Relaxed point defects in Ag2VAsO6 (P-1)

Each is one defect in a periodic cell, named by the atoms that it adds and removes. Nearby atoms may have rearranged, and its site needn't be the most stable one. Unless it was free, the lattice is the bulk crystal's, which may come from another functional.

One interstitial V atom (Ag20As10O60V11, charge +4, atomic moments summing to 0.9 μB), loosely relaxed in r2SCAN:
101
Lattice="3.2895 -6.6139 6.4372 9.5306 0.3044 -6.3708 9.7713 6.1699 6.3486" pbc="T T T"
O 9.766 0.189 -4.78
O 8.02 -1.079 -3.101
Ag 9.565 -2.409 -2.148
O 11.282 -3.804 -1.879
O 3.496 0.084 -1.861
O 9.966 0.167 -1.856
V 8.061 0.635 -1.78
O 11.422 2.577 -1.766
O 12.657 0.003 -1.696
O 6.193 0.137 -1.649
As 11.327 0.972 -1.287
Ag 12.815 -2.507 -1.017
O 8.127 1.78 -0.566
O 8.139 -1.119 -0.468
O 14.661 -1.47 -0.404
O 14.517 1.223 -0.227
O 4.697 1.242 0.362
O 11.092 -5.185 0.537
O 4.735 -1.678 0.464
O 10.986 -1.649 0.54
O 11.287 1.059 0.46
O 17.583 4.636 0.645
As 14.603 -0.21 0.706
Ag 6.519 -3.913 1.18
As 1.618 -1.021 1.212
As 7.952 -0.942 1.201
Ag 6.522 2.512 1.19
V 4.745 -0.412 1.449
Ag 12.646 2.667 1.369
Ag 12.828 -4.034 1.496
O 6.609 0.061 1.522
V 11.039 -0.437 1.613
O 13.162 -0.264 1.681
O 2.932 -0.039 1.722
V 17.658 5.879 1.711
O 9.283 -0.075 1.886
O 14.397 3.92 1.902
O 7.89 -2.411 2.023
O 15.736 -0.21 1.951
Ag 9.607 -3.89 2.168
Ag 16.251 2.664 2.167
O 14.186 -2.67 2.493
Ag 9.883 2.771 2.54
O 4.926 -1.169 3.114
O 17.688 1.245 3.146
O 11.337 4.999 3.139
O 11.244 -5.085 3.223
O 11.528 -1.396 3.155
V 13.369 -1.4 3.197
O 11.281 1.193 3.152
O 17.756 -1.36 3.265
O 4.815 1.493 3.383
Ag 6.119 -2.964 3.901
Ag 6.52 3.704 4.061
Ag 12.901 3.731 4.167
V 4.963 0.176 4.326
O 14.638 2.348 4.333
O 8.097 -4.035 4.372
O 6.82 -0.095 4.464
O 19.684 -0.058 4.538
O 8.188 2.325 4.453
O 13.316 -0.051 4.584
V 17.821 0.408 4.65
O 9.485 -0.107 4.749
V 11.296 0.394 4.692
O 15.943 -0.108 4.773
Ag 16.23 3.829 4.838
Ag 9.625 -2.551 5.041
As 8.084 -5.568 5.064
Ag 16.372 -2.693 5.088
As 8.089 0.798 5.163
As 20.971 0.832 5.186
As 14.651 0.901 5.188
Ag 9.673 3.733 5.319
O 11.391 1.593 5.778
O 17.876 1.6 5.775
O 4.99 -4.912 5.867
O 11.449 -1.297 5.931
O 17.909 -1.311 5.934
O 11.492 4.956 5.865
Ag 12.952 -3.192 5.99
O 7.944 0.867 6.85
O 14.493 -1.806 6.943
O 14.465 1.1 6.856
O 8.12 -2.054 7.026
As 17.78 -1.159 7.627
As 11.389 -1.108 7.648
Ag 6.458 -3.828 7.75
Ag 9.748 2.153 7.93
O 9.973 -0.26 8.026
O 16.424 -0.201 8.023
V 8.138 -0.839 8.146
V 14.568 -0.668 8.156
O 12.677 -0.184 8.225
O 11.4 -2.669 8.321
O 19.087 -0.282 8.268
O 11.378 3.664 8.355
Ag 13.095 2.341 8.727
O 14.6 0.988 9.587
V 14.664 0.089 11.064
O 12.817 -0.402 11.177

One interstitial As atom (Ag20As11O60V10, charge +3), loosely relaxed in r2SCAN:
101
Lattice="3.2895 -6.6139 6.4372 9.5306 0.3044 -6.3708 9.7713 6.1699 6.3486" pbc="T T T"
O 9.957 0.084 -4.839
O 8.044 -1.098 -3.186
Ag 9.436 -2.503 -2.095
O 11.275 2.61 -1.971
O 11.266 -3.801 -1.878
O 9.923 0.198 -1.772
V 14.437 0.662 -1.756
O 3.503 0.061 -1.738
O 6.188 0.129 -1.661
V 8.062 0.636 -1.74
O 12.571 0.187 -1.646
Ag 12.76 -2.242 -1.438
As 4.812 1.02 -1.21
As 11.222 1.113 -1.176
O 14.512 1.872 -0.662
O 8.049 1.827 -0.621
O 8.128 -1.124 -0.469
O 14.492 -1.039 -0.465
O 4.734 1.198 0.487
O 11.186 1.318 0.512
O 17.675 4.777 0.547
O 11.238 -5.147 0.559
O 4.813 -1.702 0.581
O 11.217 -1.603 0.617
As 1.645 -1.407 1.104
As 8.112 -0.959 1.226
As 14.467 -0.853 1.226
Ag 6.541 -3.935 1.31
Ag 13 2.471 1.258
Ag 6.533 2.408 1.356
Ag 12.402 -3.413 1.47
As 14.473 -4.981 1.562
O 2.834 -0.248 1.646
V 4.904 -0.526 1.724
O 6.72 -0.064 1.657
O 13.112 0.06 1.699
V 17.645 5.94 1.701
V 11.252 -0.442 1.796
O 9.376 0.006 1.809
O 14.415 -2.406 1.933
O 15.777 0.013 1.855
O 8.052 -2.459 2.003
O 14.471 3.94 1.981
Ag 9.743 2.526 2.217
Ag 16.194 2.586 2.327
Ag 16.491 -3.368 2.357
Ag 9.675 -3.86 2.454
O 4.777 1.176 3.089
O 11.321 -5.132 3.177
O 4.836 -1.407 3.195
O 17.718 -1.354 3.235
O 11.317 -1.344 3.246
O 11.282 1.261 3.245
O 17.722 1.253 3.203
O 11.373 5.192 3.231
O 4.934 -4.96 3.504
Ag 12.685 3.468 3.962
Ag 6.428 -2.649 4.157
Ag 6.445 3.684 4.181
O 8.099 2.234 4.345
Ag 12.863 -2.601 4.37
O 8.097 -4.085 4.467
O 6.763 -0.156 4.54
O 14.579 2.359 4.473
O 19.7 -0.071 4.637
O 9.464 -0.164 4.748
O 13.223 -0.084 4.664
V 11.325 0.367 4.72
V 17.804 0.399 4.692
O 15.922 -0.088 4.804
Ag 9.587 3.694 4.964
Ag 16.093 -2.56 5.131
As 8.076 0.741 5.138
Ag 16.111 3.842 5.069
Ag 9.634 -2.61 5.164
As 14.546 0.832 5.18
As 21 0.852 5.204
O 17.861 1.582 5.822
O 11.473 4.624 5.788
O 17.863 -1.359 5.939
O 11.33 1.509 5.888
O 11.417 -1.391 5.96
O 5.025 -5.191 6.202
O 7.996 0.934 6.83
O 14.506 0.974 6.909
O 8.042 -1.956 6.987
O 14.493 -1.989 7.049
As 17.798 -1.183 7.63
As 11.356 -1.2 7.652
Ag 9.629 2.166 7.755
V 14.556 -0.711 8.035
O 16.414 -0.256 8.021
V 8.114 -0.769 8.122
O 9.984 -0.287 8.054
O 12.697 -0.289 8.208
O 19.096 -0.248 8.207
O 11.325 -2.697 8.433
O 11.322 3.43 8.435
Ag 13.101 2.147 8.613
V 14.721 -0.017 10.955
O 12.874 -0.353 11.179

One interstitial As atom (Ag20As11O60V10, charge +2, atomic moments summing to 0.9 μB), loosely relaxed in r2SCAN:
101
Lattice="3.2895 -6.6139 6.4372 9.5306 0.3044 -6.3708 9.7713 6.1699 6.3486" pbc="T T T"
O 9.948 0.08 -4.841
V 7.889 -0.234 -4.645
O 8.055 -1.093 -3.174
Ag 9.441 -2.507 -2.087
O 11.292 2.6 -1.974
O 11.259 -3.801 -1.837
O 3.565 0.009 -1.76
O 9.934 0.187 -1.776
V 8.074 0.644 -1.73
V 14.442 0.651 -1.745
O 6.224 0.146 -1.629
O 12.579 0.171 -1.625
Ag 12.794 -2.28 -1.427
As 4.809 0.998 -1.2
As 11.229 1.104 -1.179
O 8.098 1.834 -0.606
O 14.516 1.86 -0.646
O 8.143 -1.127 -0.452
O 14.5 -1.052 -0.447
O 4.753 1.193 0.504
O 11.175 1.319 0.509
O 11.224 -5.162 0.575
O 4.833 -1.707 0.591
O 11.212 -1.594 0.614
O 17.656 4.76 0.561
As 1.65 -1.388 1.105
As 8.11 -0.961 1.241
As 14.461 -0.849 1.241
Ag 6.513 -3.925 1.332
Ag 6.53 2.415 1.337
Ag 12.985 2.483 1.265
As 14.47 -4.938 1.531
Ag 12.366 -3.411 1.5
V 4.9 -0.528 1.731
O 2.849 -0.25 1.651
O 6.724 -0.061 1.672
O 13.106 0.074 1.695
V 11.247 -0.438 1.798
O 9.375 0.004 1.825
O 15.772 0.027 1.858
O 8.046 -2.462 2.018
O 14.4 -2.386 1.974
O 14.481 3.938 1.964
Ag 9.756 2.547 2.208
Ag 16.206 2.6 2.319
Ag 16.497 -3.369 2.358
Ag 9.649 -3.885 2.462
O 4.781 1.174 3.109
O 11.326 -5.121 3.191
O 4.843 -1.406 3.207
O 17.713 -1.355 3.231
O 11.323 -1.347 3.242
O 11.276 1.259 3.237
O 17.715 1.254 3.197
O 11.357 5.116 3.165
O 4.944 -5.038 3.385
Ag 12.73 3.511 3.98
Ag 6.391 -2.703 4.161
Ag 6.455 3.701 4.193
O 8.098 2.23 4.333
Ag 12.886 -2.59 4.403
O 14.592 2.351 4.447
O 8.1 -4.093 4.492
O 6.765 -0.166 4.549
O 19.669 -0.048 4.646
O 9.462 -0.167 4.744
O 13.219 -0.075 4.661
V 11.324 0.369 4.715
V 17.798 0.413 4.697
O 15.92 -0.09 4.797
Ag 9.549 3.754 4.926
Ag 16.098 -2.557 5.136
As 8.077 0.742 5.133
Ag 16.111 3.857 5.053
Ag 9.621 -2.615 5.169
As 14.548 0.835 5.184
As 21.008 0.833 5.214
O 17.838 1.605 5.817
O 11.474 4.632 5.789
O 11.4 -1.396 5.946
O 17.872 -1.351 5.937
O 11.319 1.514 5.879
O 5.024 -5.135 6.209
O 7.997 0.943 6.823
O 14.503 0.999 6.898
O 14.488 -1.969 6.994
O 8.018 -1.948 6.985
As 11.356 -1.196 7.641
As 17.802 -1.175 7.631
Ag 9.633 2.172 7.748
V 14.557 -0.727 8.036
O 9.972 -0.295 8.041
O 16.424 -0.25 8
V 8.108 -0.764 8.125
O 12.679 -0.273 8.176
O 19.102 -0.253 8.223
O 11.316 -2.697 8.419
O 11.318 3.438 8.428
Ag 13.09 2.16 8.635
V 14.732 -0.038 10.926
O 12.819 -0.405 11.149

O in place of one Ag atom (Ag19As10O61V10, charge +1), loosely relaxed in r2SCAN:
100
Lattice="3.2895 -6.6139 6.4372 9.5306 0.3044 -6.3708 9.7713 6.1699 6.3486" pbc="T T T"
V 7.96 -0.295 -4.6
O 9.813 0.194 -4.637
O 7.953 -1.234 -3.165
Ag 9.48 -2.49 -2.199
O 11.265 2.611 -2.171
O 11.224 -3.796 -1.904
O 9.897 0.171 -1.752
O 3.436 0.164 -1.675
O 12.608 0.182 -1.676
V 8.011 0.555 -1.68
V 14.5 0.647 -1.715
O 6.119 0.048 -1.637
Ag 12.783 -2.265 -1.495
As 11.234 1.147 -1.38
As 4.802 1.014 -1.153
O 7.934 1.754 -0.576
O 14.537 1.811 -0.56
O 8.105 -1.18 -0.469
O 14.544 -1.093 -0.491
O 11.255 -1.48 0.411
O 11.22 1.353 0.355
O 4.812 1.213 0.537
O 17.662 4.76 0.539
O 11.25 -5.064 0.584
O 4.827 -1.732 0.602
As 1.64 -1.015 1.249
As 8.085 -0.991 1.224
As 14.531 -0.923 1.202
Ag 12.96 2.589 1.194
Ag 12.926 -3.79 1.347
Ag 6.425 -3.849 1.355
V 11.279 -0.252 1.464
O 13.157 0.008 1.623
Ag 6.59 2.358 1.643
V 4.833 -0.555 1.741
O 6.731 -0.088 1.688
O 9.411 -0.047 1.737
O 2.963 -0.099 1.784
O 15.825 -0.035 1.825
O 14.495 -2.463 1.91
O 8.069 -2.499 2.002
O 14.506 3.976 1.993
Ag 16.19 2.526 2.192
Ag 16.231 -3.774 2.333
Ag 9.63 -3.977 2.44
Ag 9.937 2.605 2.432
O 11.433 -2.791 2.768
O 11.381 -1.48 2.977
O 11.2 -5.276 3.235
O 4.898 -1.416 3.229
O 11.304 1.02 3.166
O 4.933 1.207 3.17
O 17.739 1.25 3.196
O 11.335 5.074 3.25
O 17.759 -1.364 3.296
Ag 12.781 3.662 4.074
Ag 6.48 -2.677 4.22
Ag 6.515 3.721 4.348
O 8.216 2.24 4.412
O 14.504 2.335 4.409
O 8.181 -4.082 4.522
O 6.838 -0.151 4.598
O 9.515 -0.237 4.732
O 13.229 -0.132 4.678
O 15.896 -0.053 4.734
V 11.389 0.28 4.746
V 17.764 0.428 4.707
V 4.857 -6.015 4.753
O 19.632 -0.039 4.755
Ag 15.949 -2.475 5.008
Ag 16.094 3.789 4.954
Ag 9.679 3.747 5.13
As 8.175 0.722 5.17
As 14.519 0.834 5.189
As 20.976 0.88 5.234
Ag 9.77 -2.782 5.419
O 11.359 1.538 5.773
O 17.757 1.635 5.816
O 11.407 4.983 5.904
O 4.74 -4.879 5.951
O 11.423 -1.388 5.977
O 17.766 -1.333 5.963
O 8.136 0.914 6.864
O 14.533 1.028 6.886
O 8.139 -2.004 7.044
O 14.637 -1.914 7.087
As 11.437 -1.215 7.676
As 17.804 -1.132 7.655
Ag 9.808 2.174 7.777
O 10.056 -0.332 8.136
O 16.47 -0.191 8.146
V 8.192 -0.82 8.182
V 14.61 -0.7 8.18
O 12.734 -0.245 8.174
O 19.136 -0.207 8.157
O 11.466 -2.724 8.435
O 11.375 3.64 8.353
Ag 13.096 2.289 8.604
O 14.619 1.06 9.646
O 12.765 -0.377 11.104

O in place of one Ag atom (Ag19As10O61V10, charge -1), loosely relaxed in r2SCAN:
100
Lattice="3.2895 -6.6139 6.4372 9.5306 0.3044 -6.3708 9.7713 6.1699 6.3486" pbc="T T T"
O 9.818 0.145 -4.655
O 7.98 -1.276 -3.164
Ag 9.578 -2.462 -2.175
O 11.228 2.512 -2.176
O 11.29 -3.813 -1.829
O 9.919 0.072 -1.765
O 3.471 0.068 -1.737
O 12.608 0.106 -1.654
V 8.027 0.51 -1.695
V 14.457 0.625 -1.743
O 6.142 0.02 -1.633
As 11.23 1.064 -1.337
As 4.805 0.99 -1.232
Ag 12.911 -2.496 -1.052
O 8.014 1.705 -0.581
O 14.519 1.808 -0.611
O 14.574 -1.095 -0.467
O 8.115 -1.2 -0.431
O 11.192 1.316 0.365
O 4.77 1.221 0.46
O 17.697 4.679 0.541
O 11.208 -5.192 0.587
O 4.819 -1.701 0.578
O 11.245 -1.608 0.61
Ag 12.89 2.572 1.134
As 1.663 -1.035 1.24
As 14.524 -0.882 1.234
As 8.081 -0.926 1.256
Ag 6.497 -3.89 1.421
Ag 6.52 2.442 1.403
V 11.284 -0.337 1.618
O 6.704 -0.009 1.648
O 13.178 0.094 1.591
V 4.848 -0.532 1.729
O 9.375 0.052 1.731
V 17.722 5.816 1.73
O 2.963 -0.092 1.781
O 15.85 0.035 1.779
O 14.443 3.906 1.931
Ag 9.643 -3.976 2.014
O 14.487 -2.382 1.975
O 8.033 -2.396 2.083
Ag 12.9 -3.978 2.174
Ag 16.161 -3.803 2.206
Ag 16.197 2.566 2.221
Ag 9.814 2.592 2.276
O 4.863 1.192 3.143
O 11.233 -5.314 3.234
O 4.932 -1.416 3.197
O 11.336 -1.285 3.152
O 11.307 1.199 3.167
O 17.75 1.306 3.223
O 11.328 5.001 3.187
O 11.246 -2.657 3.295
O 17.736 -1.309 3.253
Ag 12.81 3.641 4.065
Ag 6.507 -2.67 4.229
Ag 6.36 3.625 4.174
O 8.158 -4.139 4.405
O 8.132 2.299 4.383
O 14.582 2.37 4.423
O 6.821 -0.131 4.581
O 13.234 -0.041 4.632
V 4.903 -6.063 4.746
O 9.495 -0.126 4.694
O 19.664 -0.059 4.66
O 15.909 -0.04 4.74
V 11.374 0.375 4.7
V 17.797 0.411 4.687
Ag 15.846 -2.45 4.912
Ag 9.693 3.746 5.035
As 8.135 0.781 5.142
Ag 16.165 3.756 5.056
As 14.538 0.864 5.198
Ag 9.777 -2.762 5.256
As 20.992 0.827 5.251
O 11.347 1.596 5.788
O 4.899 -4.895 5.889
O 17.779 -1.372 5.917
O 17.841 1.555 5.869
O 11.44 4.957 5.896
O 11.418 -1.284 5.953
O 8.124 0.981 6.837
O 14.54 1.059 6.891
O 8.183 -1.937 6.995
O 14.573 -1.858 6.998
As 17.788 -1.194 7.611
As 11.411 -1.144 7.637
Ag 9.836 2.208 7.759
V 8.183 -0.754 8.134
O 10.042 -0.246 8.119
O 16.465 -0.238 8.098
V 14.585 -0.705 8.162
O 19.129 -0.327 8.177
O 12.719 -0.228 8.209
O 11.443 3.623 8.348
O 11.378 -2.672 8.366
Ag 13.217 2.405 8.802
O 14.656 0.989 9.607
O 12.808 -0.398 11.127

O in place of one Ag atom (Ag19As10O61V10, charge -3), loosely relaxed in r2SCAN:
100
Lattice="3.2895 -6.6139 6.4372 9.5306 0.3044 -6.3708 9.7713 6.1699 6.3486" pbc="T T T"
O 9.811 0.059 -4.733
O 8.01 -1.249 -3.159
O 11.305 2.529 -2.29
O 11.307 -3.945 -1.927
Ag 9.693 -2.324 -1.913
O 3.503 0.138 -1.781
O 9.898 0.218 -1.837
O 6.15 0.065 -1.653
V 8.034 0.592 -1.732
V 14.422 0.612 -1.656
O 12.577 0.155 -1.596
As 11.212 1.168 -1.299
As 4.832 1.038 -1.228
Ag 12.725 -2.365 -1.141
O 8 1.8 -0.622
O 14.456 1.825 -0.559
O 8.076 -1.101 -0.455
O 14.556 -1.108 -0.476
O 10.845 -1.551 0.141
O 11.103 1.551 0.331
O 11.165 -5.271 0.54
O 4.776 1.222 0.467
O 4.813 -1.695 0.61
O 17.614 4.633 0.564
As 14.565 -0.938 1.233
Ag 6.446 2.557 1.172
As 1.713 -1.085 1.26
As 8.109 -0.945 1.255
Ag 12.836 2.45 1.283
Ag 6.408 -3.917 1.387
O 13.021 -0.283 1.572
V 11.429 -1.296 1.726
O 6.719 -0.041 1.689
V 17.684 5.799 1.718
Ag 13.558 -4.331 1.802
V 4.876 -0.549 1.788
O 2.97 -0.102 1.823
O 9.447 -0.142 1.835
O 15.723 0.163 1.801
Ag 9.772 -3.881 1.943
O 14.818 -2.416 1.937
Ag 9.473 2.235 1.938
O 14.372 3.889 1.949
O 11.947 -2.831 2.041
O 7.974 -2.493 1.954
Ag 16.225 2.685 2.289
Ag 16.513 -3.629 2.466
O 11.186 -5.275 3.19
O 4.929 -1.465 3.233
O 4.901 1.118 3.187
O 11.356 5.006 3.208
O 17.636 -1.23 3.25
O 17.735 1.354 3.292
O 11.151 -0.965 3.496
O 11.239 1.778 3.451
Ag 6.25 3.633 4.065
Ag 12.79 3.562 4.079
Ag 6.584 -2.598 4.285
O 8.231 -4.059 4.468
O 13.232 0.081 4.524
O 8.031 2.398 4.484
O 14.66 2.432 4.523
Ag 9.96 -2.58 4.616
O 19.651 -0.14 4.617
V 11.328 0.541 4.597
O 6.79 -0.088 4.692
V 17.796 0.403 4.719
O 9.429 0.025 4.838
O 15.903 -0.018 4.823
Ag 15.782 -2.445 5.051
Ag 9.797 3.628 5.088
Ag 16.229 3.78 5.118
As 20.992 0.731 5.211
As 8.062 0.891 5.246
As 14.519 0.894 5.22
O 4.902 -4.951 5.902
O 17.764 -1.399 5.934
O 17.918 1.504 5.935
O 11.548 4.887 5.92
O 11.439 -1.454 6.008
O 11.381 1.406 6.057
O 14.443 1.02 6.926
O 14.487 -1.884 7.008
O 8.04 -1.835 7.003
O 8.02 1.086 6.952
As 11.335 -1.218 7.647
As 17.739 -1.209 7.627
Ag 9.901 2.157 7.803
V 8.111 -0.657 8.129
O 9.971 -0.272 8.102
O 16.406 -0.246 8.06
V 14.507 -0.735 8.175
O 19.081 -0.362 8.216
O 12.646 -0.327 8.297
O 11.228 -2.69 8.509
O 11.439 3.629 8.457
Ag 13.136 2.293 8.715
O 14.607 0.973 9.624
V 14.687 0.066 11.08
O 12.834 -0.506 11.179

O in place of one Ag atom (Ag19As10O61V10, charge -2, atomic moments summing to 0.9 μB), loosely relaxed in r2SCAN:
100
Lattice="3.2895 -6.6139 6.4372 9.5306 0.3044 -6.3708 9.7713 6.1699 6.3486" pbc="T T T"
O 9.824 0.079 -4.698
O 7.984 -1.195 -3.151
O 11.351 2.491 -2.243
O 11.263 -3.901 -1.895
Ag 9.603 -2.327 -1.903
O 9.876 0.226 -1.778
O 6.108 0.108 -1.685
O 3.454 0.156 -1.711
V 7.993 0.613 -1.733
V 14.409 0.55 -1.629
O 12.55 0.092 -1.529
As 4.794 1.059 -1.194
As 11.211 1.133 -1.233
Ag 12.656 -2.385 -1.051
O 7.952 1.809 -0.609
O 8.007 -1.095 -0.461
O 14.456 1.76 -0.53
O 14.54 -1.187 -0.45
O 10.766 -1.6 0.233
O 11.128 1.575 0.383
O 11.184 -5.256 0.547
O 4.785 1.229 0.503
O 4.793 -1.694 0.61
O 17.665 4.646 0.57
As 1.692 -1.097 1.232
As 8.093 -0.922 1.248
Ag 6.494 2.543 1.19
As 14.637 -0.969 1.251
Ag 12.877 2.482 1.259
Ag 6.445 -3.904 1.369
O 13.103 -0.275 1.609
O 6.688 -0.063 1.731
V 17.691 5.828 1.71
O 12.243 -2.847 1.84
V 11.576 -1.347 1.759
V 4.845 -0.561 1.799
O 2.946 -0.11 1.797
O 9.415 -0.047 1.753
O 15.785 0.172 1.751
Ag 9.801 -3.863 1.922
O 14.409 3.904 1.939
O 8.021 -2.472 1.956
O 14.946 -2.424 1.994
Ag 9.433 2.207 1.98
Ag 13.729 -4.408 2.079
Ag 16.229 2.69 2.319
Ag 16.732 -3.503 2.554
O 11.205 -5.219 3.199
O 4.859 -1.499 3.241
O 17.675 -1.201 3.242
O 4.858 1.069 3.228
O 11.328 5.006 3.199
O 17.742 1.38 3.269
O 11.13 -1.151 3.427
O 11.245 1.653 3.454
Ag 12.746 3.555 4.032
Ag 6.325 3.702 4.128
Ag 6.482 -2.678 4.164
O 8.031 2.328 4.39
O 8.158 -4.037 4.506
O 14.587 2.408 4.485
Ag 9.888 -2.611 4.623
O 19.626 -0.11 4.639
O 13.218 0.005 4.557
V 11.321 0.461 4.641
O 6.776 -0.153 4.71
V 17.771 0.432 4.7
O 9.429 -0.03 4.782
O 15.888 -0.012 4.768
Ag 9.751 3.671 4.9
Ag 15.778 -2.443 5.06
Ag 16.116 3.822 5.105
As 8.061 0.842 5.198
As 20.972 0.758 5.218
As 14.499 0.877 5.204
O 4.783 -4.929 5.913
O 17.742 -1.379 5.928
O 17.872 1.537 5.915
O 11.471 4.895 5.892
O 11.395 -1.432 5.987
O 11.39 1.377 6.035
O 14.478 1.031 6.906
O 8.062 1.096 6.894
O 14.526 -1.862 6.992
O 8.136 -1.815 7.002
As 11.351 -1.182 7.633
As 17.749 -1.191 7.621
Ag 9.841 2.258 7.667
V 8.167 -0.628 8.12
O 10.017 -0.212 8.116
O 16.424 -0.236 8.094
V 14.528 -0.721 8.166
O 12.676 -0.292 8.245
O 19.097 -0.333 8.179
O 11.424 3.602 8.405
O 11.259 -2.65 8.498
Ag 13.128 2.302 8.76
O 14.61 0.985 9.627
O 12.79 -0.481 11.124
V 14.644 0.092 11.097

O in place of one Ag atom (Ag19As10O61V10, charge +2, atomic moments summing to 0.9 μB), loosely relaxed in r2SCAN:
100
Lattice="3.2895 -6.6139 6.4372 9.5306 0.3044 -6.3708 9.7713 6.1699 6.3486" pbc="T T T"
V 7.956 -0.225 -4.595
O 9.816 0.273 -4.63
O 7.954 -1.148 -3.145
Ag 9.455 -2.453 -2.207
O 11.169 -3.803 -1.964
O 11.246 2.664 -2.029
O 9.89 0.193 -1.755
Ag 12.747 -2.243 -1.698
O 6.099 0.119 -1.659
O 3.417 0.218 -1.669
O 12.595 0.2 -1.744
V 7.992 0.608 -1.696
V 14.491 0.648 -1.676
As 11.231 1.138 -1.362
As 4.782 1.068 -1.151
O 7.97 1.776 -0.551
O 8.067 -1.155 -0.484
O 14.476 -1.093 -0.512
O 14.459 1.786 -0.501
O 11.271 -1.539 0.302
O 11.292 1.225 0.398
O 4.832 1.246 0.543
O 11.24 -5.01 0.56
O 4.837 -1.675 0.593
O 17.7 4.81 0.564
Ag 6.384 -3.842 1.247
Ag 12.99 -3.811 1.25
As 8.05 -1.01 1.208
As 14.563 -1.013 1.181
As 1.633 -0.955 1.263
V 11.282 -0.369 1.419
Ag 12.953 2.505 1.392
Ag 6.612 2.398 1.495
V 4.836 -0.508 1.74
O 6.752 -0.053 1.72
O 14.688 -2.601 1.768
O 13.124 -0.268 1.757
O 9.456 -0.211 1.778
O 15.812 -0.05 1.788
O 2.97 -0.046 1.773
O 7.974 -2.525 1.964
O 14.507 3.98 2.021
Ag 16.186 2.53 2.208
Ag 9.601 -3.915 2.374
Ag 16.384 -3.665 2.524
Ag 9.977 2.581 2.5
O 11.253 -1.892 2.934
O 12.282 -2.681 3.004
O 11.194 -5.173 3.248
O 4.881 -1.387 3.224
O 11.311 0.921 3.155
O 4.974 1.233 3.21
O 17.714 1.23 3.191
O 17.746 -1.38 3.281
O 11.331 5.089 3.271
Ag 6.378 -2.743 4.1
Ag 12.788 3.709 4.176
Ag 6.523 3.726 4.262
O 8.218 2.265 4.436
O 14.474 2.299 4.391
O 8.133 -4.005 4.558
V 4.827 -5.998 4.712
O 13.187 -0.175 4.725
O 6.825 -0.137 4.667
O 15.863 -0.103 4.706
V 17.73 0.403 4.703
O 9.506 -0.204 4.758
O 19.599 -0.05 4.784
V 11.367 0.305 4.778
Ag 16.021 3.853 4.88
Ag 15.967 -2.537 5.185
As 8.163 0.749 5.201
As 14.5 0.798 5.167
As 20.946 0.892 5.211
Ag 9.666 3.769 5.183
Ag 9.745 -2.736 5.334
O 11.363 1.613 5.742
O 17.698 1.613 5.803
O 4.683 -4.854 5.902
O 11.392 5.014 5.919
O 11.373 -1.385 5.983
O 17.739 -1.355 5.974
O 8.161 0.947 6.897
O 14.529 1 6.866
O 8.176 -1.962 7.024
O 14.65 -1.966 7.124
As 11.431 -1.23 7.689
As 17.808 -1.135 7.668
Ag 9.811 2.22 7.793
O 12.744 -0.264 8.146
O 16.463 -0.203 8.148
O 19.135 -0.191 8.139
V 8.196 -0.8 8.182
V 14.62 -0.718 8.18
O 10.073 -0.331 8.175
O 11.493 -2.749 8.43
Ag 13.01 2.227 8.439
O 11.354 3.702 8.382
O 14.585 1.07 9.611
O 12.733 -0.369 11.083

O in place of one V atom (Ag20As10O61V9, charge +1), loosely relaxed in r2SCAN:
100
Lattice="3.2895 -6.6139 6.4372 9.5306 0.3044 -6.3708 9.7713 6.1699 6.3486" pbc="T T T"
O 9.726 0.197 -4.738
O 8.011 1.53 -2.12
O 11.223 -3.796 -1.976
O 11.413 2.564 -1.963
O 10.032 0.17 -1.908
Ag 9.948 -1.966 -1.811
O 3.376 0.159 -1.771
V 14.522 0.663 -1.718
O 6.067 -0.082 -1.639
O 12.721 0.141 -1.554
Ag 12.929 -2.42 -1.338
As 4.805 0.896 -1.182
As 11.288 1.019 -1.233
O 14.598 1.861 -0.599
O 8.206 -1.629 -0.36
O 14.619 -1.14 -0.428
O 17.59 4.819 0.317
O 11.068 -5.049 0.516
O 4.692 1.135 0.517
O 11.178 1.23 0.47
O 4.655 -1.794 0.643
O 11.301 -1.715 0.588
As 8.062 -1.102 1.245
As 14.456 5.411 1.232
As 1.598 -1.004 1.289
As 14.496 -0.928 1.257
Ag 12.848 2.472 1.284
Ag 12.874 -3.929 1.38
Ag 6.314 -3.844 1.405
O 6.688 -0.126 1.499
Ag 6.401 2.361 1.562
V 4.803 -0.589 1.748
V 11.262 -0.536 1.732
O 9.369 -0.139 1.743
O 13.134 0.007 1.65
V 17.678 5.735 1.689
O 15.801 -0.016 1.843
O 2.909 -0.117 1.895
O 14.382 3.876 1.948
Ag 9.324 -4.145 2.005
O 14.415 -2.428 2.053
Ag 16.094 -3.882 2.217
O 7.897 -2.485 2.248
Ag 9.759 2.541 2.28
Ag 16.24 2.66 2.309
O 17.78 4.604 2.897
O 11.201 -5.011 2.967
O 4.948 -1.424 3.242
O 11.364 -1.365 3.216
O 4.905 1.195 3.15
O 11.278 1.236 3.161
O 17.683 1.232 3.199
O 11.306 4.98 3.201
O 17.727 -1.383 3.257
Ag 13.098 -2.513 4.226
Ag 12.89 3.753 4.212
Ag 6.528 -2.679 4.299
Ag 6.582 3.789 4.3
O 8.229 2.282 4.39
O 8.191 -4.158 4.545
O 14.608 2.359 4.454
O 6.852 -0.132 4.571
O 13.221 -0.084 4.62
O 19.612 -0.036 4.626
V 11.334 0.365 4.642
V 4.845 -5.997 4.716
O 9.493 -0.165 4.732
V 17.739 0.393 4.694
O 15.872 -0.127 4.762
O 11.406 -3.886 4.868
Ag 9.754 3.721 5.139
Ag 16.107 3.919 5.09
Ag 16.224 -2.672 5.156
As 8.148 0.781 5.176
As 14.535 0.832 5.191
As 20.928 0.876 5.194
Ag 9.599 -2.666 5.336
O 4.856 -4.79 5.834
O 11.37 1.538 5.789
O 11.373 -1.395 5.941
O 17.732 1.547 5.854
O 11.443 4.986 5.942
O 17.816 -1.358 5.965
O 8.077 0.975 6.864
O 14.47 1.003 6.888
O 8.115 -1.935 6.979
O 14.528 -1.93 7.007
As 11.344 -1.223 7.642
Ag 9.759 2.2 7.781
O 9.998 -0.29 8.093
O 16.409 -0.25 8.095
V 8.123 -0.79 8.174
V 14.543 -0.766 8.162
O 19.095 -0.354 8.244
O 12.664 -0.319 8.199
O 11.295 -2.762 8.354
O 11.287 3.665 8.44
Ag 12.943 2.216 8.595
O 14.539 1.004 9.559
O 12.766 -0.356 11.157
